Relaxed structures from a DFT study of gaseous MgBr2; name: magnesium dibromide

They can include metastable forms and fragments. An ion may have rearranged or come apart. Learned potentials proposed many of the starting structures.

The neutral form of MgBr2 (2 Br and 1 Mg atoms, singlet), relaxed in ωB97X-D3(BJ):
3
pbc="F F F"
Mg 0 0 0
Br -1.938 0.492 1.161
Br 1.938 -0.493 -1.161

The cation of MgBr2 (2 Br and 1 Mg atoms, charge +1, doublet), relaxed in ωB97X-D3(BJ):
3
pbc="F F F"
Mg -0.627 0.021 -1.043
Br -0.94 0.297 1.28
Br 1.567 -0.318 -0.237

The anion of MgBr2 (2 Br and 1 Mg atoms, charge -1, doublet), relaxed in ωB97X-D3(BJ):
3
pbc="F F F"
Mg -0.295 0.445 -0.672
Br -1.611 0.215 1.396
Br 1.906 -0.659 -0.725
